Relaxed surfaces of MgHf3N (P-3m1)

Miller indices refer to the conventional cell with roughly a = 3.2 Å, c = 20.3 Å. A slab's termination, or an adsorbate's site, needn't be the most stable one. Unless it was free, the lattice is the bulk crystal's, which may come from another functional.

A (0001) slab (6 Hf, 2 Mg and 2 N atoms), relaxed in r2SCAN:
10
Lattice="3.2198 0 0 -1.6099 2.7884 0 0 0 32.7475" pbc="T T F"
Mg 0 1.859 7.487
Hf 1.61 0.929 10.02
N 0 0 11.25
Hf 0 1.859 12.551
Hf 1.61 0.929 15.132
Hf 0 1.859 17.616
Hf 1.61 0.929 20.197
N 0 0 21.498
Hf 0 1.859 22.728
Mg 1.61 0.929 25.26
